Relaxed surfaces of FeCo2Pt6 (P-31m)

Miller indices refer to the conventional cell with roughly a = 4.7 Å, c = 6.6 Å. A slab's termination, or an adsorbate's site, needn't be the most stable one. Unless it was free, the lattice is the bulk crystal's, which may come from another functional.

A (0001) slab (4 Co, 2 Fe and 12 Pt atoms), relaxed in r2SCAN:
18
Lattice="4.7144 0 0 -2.3572 4.0828 0 0 0 25.09" pbc="T T F"
Pt 1.577 0 7.114
Pt -0.788 1.365 7.114
Pt 1.569 2.717 7.114
Fe 0 0 9.206
Co 2.357 1.361 9.202
Co 0 2.722 9.202
Pt 3.141 0 11.306
Pt 0.787 1.363 11.306
Pt -1.57 2.72 11.306
Pt 1.574 0 13.785
Pt -0.787 1.363 13.785
Pt 1.57 2.72 13.785
Fe 0 0 15.884
Co 2.357 1.361 15.888
Co 0 2.722 15.888
Pt 3.138 0 17.976
Pt 0.788 1.366 17.976
Pt -1.569 2.717 17.976
